Relaxed point defects in Sm6RuGe2S14 (P3)

Each is one defect in a periodic cell, named by the atoms that it adds and removes. Nearby atoms may have rearranged, and its site needn't be the most stable one. Unless it was free, the lattice is the bulk crystal's, which may come from another functional.

One interstitial H atom (Ge8HRu4S56Sm24, charge +1), loosely relaxed in r2SCAN:
93
Lattice="9.8838 0 0 4.9419 8.5596 0 0 0 23.8438" pbc="T T T"
S 8.024 0.838 0.327
S 5.135 6.528 0.303
S 1.675 1.199 0.358
S 11.499 4.504 1.523
S 8.013 4.928 1.52
S 10.122 7.745 1.503
S 4.931 2.842 1.635
Ru 4.949 8.551 1.675
Ge 9.879 5.734 2.414
Sm 6.989 1.232 2.895
Sm 2.531 1.876 2.912
Sm 5.315 5.45 2.874
S 9.675 1.872 3.295
S 13.29 7.431 3.337
S 6.672 7.8 3.33
S 4.686 0.817 4.503
S 6.824 3.646 4.492
S 3.324 4.096 4.493
S 9.891 5.744 4.628
Ru 9.883 0.007 4.915
Ge 4.942 2.851 5.384
Sm 9.506 3.086 5.846
Sm 12.347 6.715 5.967
Sm 7.748 7.321 5.959
S 1.715 1.305 6.131
S 7.93 0.854 6.16
S 5.183 6.456 6.174
S 11.462 4.448 7.484
S 8.014 4.86 7.545
S 10.101 7.733 7.486
S 4.96 2.889 7.589
Ge 9.877 5.711 8.421
Sm 7.004 1.174 8.812
Sm 2.578 1.837 8.77
Sm 5.309 5.602 8.871
S 12.982 7.231 9.138
S 6.97 7.716 9.14
S 9.677 2.074 9.227
H 9.943 0.767 9.441
S 4.714 0.826 10.475
S 6.824 3.641 10.486
S 3.327 4.044 10.472
S 9.88 5.66 10.618
Ge 4.957 2.848 11.391
Sm 12.338 6.709 11.769
Sm 7.769 7.353 11.774
Sm 9.503 3.051 11.945
S 5.143 6.506 12.249
S 8.004 0.832 12.282
S 1.695 1.219 12.324
S 11.512 4.521 13.495
S 8.014 4.959 13.5
S 10.13 7.749 13.45
S 4.937 2.846 13.59
Ru 4.953 8.548 13.599
Ge 9.893 5.754 14.397
Sm 6.985 1.214 14.895
Sm 2.516 1.899 14.913
Sm 5.335 5.455 14.876
S 9.654 1.92 15.19
S 13.287 7.412 15.23
S 6.687 7.814 15.232
S 4.673 0.821 16.445
S 3.338 4.11 16.441
S 6.83 3.631 16.45
S 9.889 5.735 16.59
Ru 9.884 0.012 16.798
Ge 4.943 2.85 17.349
Sm 9.483 3.062 17.904
Sm 12.352 6.701 17.905
Sm 7.775 7.364 17.92
S 7.904 0.827 18.016
S 1.714 1.328 17.981
S 5.206 6.463 18.028
S 11.491 4.472 19.396
S 7.996 4.925 19.427
S 10.133 7.744 19.403
S 4.935 2.857 19.537
Ge 9.882 5.72 20.311
Sm 7.114 1.189 20.736
Sm 2.426 1.828 20.715
Sm 5.308 5.589 20.744
S 9.632 2.201 21.006
S 12.993 7.202 21.011
S 6.987 7.69 21.001
S 4.716 0.831 22.363
S 6.799 3.665 22.386
S 3.302 4.046 22.381
S 9.885 5.709 22.509
Ge 4.939 2.843 23.269
Sm 9.519 3.059 23.624
Sm 12.331 6.712 23.621
Sm 7.777 7.342 23.615

One interstitial H atom (Ge8HRu4S56Sm24, charge -1), loosely relaxed in r2SCAN:
93
Lattice="9.8838 0 0 4.9419 8.5596 0 0 0 23.8438" pbc="T T T"
S 7.96 0.786 0.226
S 5.178 6.385 0.185
S 1.638 1.215 0.411
S 8.033 4.957 1.522
S 10.144 7.732 1.472
S 11.498 4.507 1.562
Ru 14.755 8.443 1.553
S 4.844 2.823 1.678
Ge 9.894 5.757 2.443
Sm 5.388 5.453 2.84
Sm 6.89 1.153 2.85
S 9.518 1.704 3.03
Sm 2.299 2.104 3.198
S 13.278 7.367 3.274
S 6.676 7.839 3.258
H 10.978 3.356 4.28
S 6.918 3.621 4.437
S 4.66 0.872 4.524
S 3.519 4.219 4.569
S 9.877 5.877 4.636
Ru 9.867 0.019 4.82
Ge 5.058 2.88 5.416
Sm 9.555 3.146 5.795
Sm 7.785 7.37 5.942
Sm 12.372 6.744 5.952
S 7.958 0.867 6.114
S 1.704 1.298 6.087
S 5.225 6.544 6.179
S 11.514 4.5 7.448
S 8.025 4.939 7.493
S 10.143 7.763 7.48
S 5.01 2.884 7.614
Ge 9.903 5.734 8.385
Sm 7.175 1.232 8.806
Sm 2.461 1.841 8.768
Sm 5.333 5.628 8.832
S 13.005 7.234 9.148
S 9.689 2.219 9.168
S 7.008 7.714 9.162
S 4.747 0.85 10.455
S 6.822 3.689 10.498
S 3.328 4.062 10.469
S 9.902 5.725 10.596
Ge 4.959 2.856 11.374
Sm 12.347 6.734 11.743
Sm 7.792 7.361 11.749
Sm 9.546 3.065 11.755
S 8.033 0.857 12.312
S 5.149 6.535 12.285
S 1.702 1.214 12.359
S 11.511 4.516 13.484
S 8.028 4.942 13.484
S 10.14 7.747 13.471
S 4.939 2.851 13.589
Ru 0.018 0.002 13.653
Ge 9.892 5.738 14.396
Sm 7 1.23 14.888
Sm 2.521 1.9 14.92
Sm 5.343 5.459 14.87
S 9.669 1.896 15.276
S 13.294 7.421 15.283
S 6.693 7.811 15.29
S 4.686 0.827 16.461
S 6.837 3.633 16.469
S 3.351 4.111 16.459
S 9.892 5.725 16.601
Ru 0.004 0.006 16.863
Ge 4.953 2.852 17.377
Sm 9.476 3.047 17.948
Sm 12.363 6.692 17.949
S 1.727 1.324 18.031
Sm 7.767 7.352 17.962
S 7.903 0.818 18.085
S 5.209 6.445 18.099
S 11.482 4.456 19.421
S 10.133 7.724 19.436
S 7.992 4.918 19.467
S 4.94 2.847 19.566
Ge 9.88 5.702 20.359
Sm 7.112 1.148 20.828
Sm 2.407 1.822 20.766
Sm 5.325 5.578 20.848
S 9.618 2.201 21.04
S 12.983 7.157 21.016
S 6.993 7.688 21.031
S 4.672 0.823 22.382
S 6.778 3.607 22.431
S 3.271 4.014 22.4
S 9.867 5.691 22.549
Ge 4.901 2.82 23.328
Sm 9.499 3.02 23.703
Sm 12.365 6.65 23.65
Sm 7.762 7.4 23.678

One interstitial H atom (Ge8HRu4S56Sm24, atomic moments summing to 1 μB), loosely relaxed in r2SCAN:
93
Lattice="9.8838 0 0 4.9419 8.5596 0 0 0 23.8438" pbc="T T T"
S 7.997 0.781 0.32
S 5.16 6.434 0.279
S 1.615 1.202 0.482
S 8.024 4.954 1.531
S 10.133 7.736 1.478
S 11.486 4.505 1.569
S 4.858 2.839 1.688
Ru 4.881 8.456 1.704
Ge 9.884 5.759 2.449
Sm 6.862 1.155 2.897
Sm 5.4 5.441 2.897
S 9.51 1.786 3.072
Sm 2.325 2.109 3.201
S 13.227 7.327 3.283
S 6.732 7.825 3.265
H 10.977 3.417 4.311
S 6.911 3.61 4.472
S 4.637 0.873 4.553
S 3.51 4.217 4.599
S 9.875 5.877 4.645
Ru 9.865 0.004 4.715
Ge 5.047 2.876 5.447
Sm 9.522 3.16 5.834
S 1.653 1.288 6.048
Sm 12.371 6.703 6.002
Sm 7.823 7.384 5.991
S 7.963 0.832 6.057
S 5.249 6.547 6.11
S 11.508 4.473 7.467
S 8.019 4.947 7.507
S 10.168 7.752 7.503
S 5.003 2.873 7.636
Ge 9.905 5.719 8.406
Sm 7.18 1.22 8.817
Sm 2.446 1.845 8.799
Sm 5.346 5.618 8.841
S 13.023 7.22 9.123
S 7.019 7.714 9.134
S 9.681 2.213 9.179
S 4.751 0.85 10.455
S 6.826 3.685 10.496
S 3.331 4.059 10.47
S 9.91 5.715 10.605
Ge 4.963 2.856 11.377
Sm 12.354 6.722 11.74
Sm 7.804 7.357 11.742
Sm 9.542 3.067 11.77
S 8.031 0.849 12.286
S 1.706 1.214 12.326
S 5.16 6.532 12.263
S 11.521 4.513 13.476
S 8.029 4.941 13.478
S 10.146 7.746 13.458
Ru 0.021 0.003 13.621
S 4.944 2.853 13.585
Ge 9.898 5.735 14.378
Sm 6.998 1.232 14.873
Sm 2.529 1.899 14.897
Sm 5.343 5.454 14.857
S 9.672 1.894 15.249
S 13.298 7.422 15.257
S 6.694 7.811 15.264
S 4.686 0.826 16.448
S 3.348 4.109 16.447
S 6.837 3.634 16.458
S 9.894 5.724 16.583
Ru 0.006 0.007 16.841
Ge 4.951 2.851 17.36
Sm 9.481 3.055 17.916
Sm 12.358 6.694 17.92
Sm 7.775 7.348 17.927
S 1.722 1.316 18.018
S 7.909 0.821 18.061
S 5.208 6.449 18.074
S 11.484 4.461 19.409
S 10.13 7.73 19.422
S 7.99 4.915 19.45
S 4.938 2.848 19.553
Ge 9.878 5.705 20.336
Sm 2.41 1.822 20.729
Sm 7.108 1.165 20.778
Sm 5.315 5.576 20.796
S 12.983 7.175 21.03
S 6.979 7.688 21.036
S 9.622 2.198 21.055
S 4.674 0.829 22.389
S 6.777 3.615 22.43
S 3.273 4.019 22.401
S 9.865 5.695 22.532
Ge 4.903 2.829 23.332
Sm 12.34 6.651 23.645
Sm 9.501 3.046 23.688
Sm 7.765 7.386 23.663
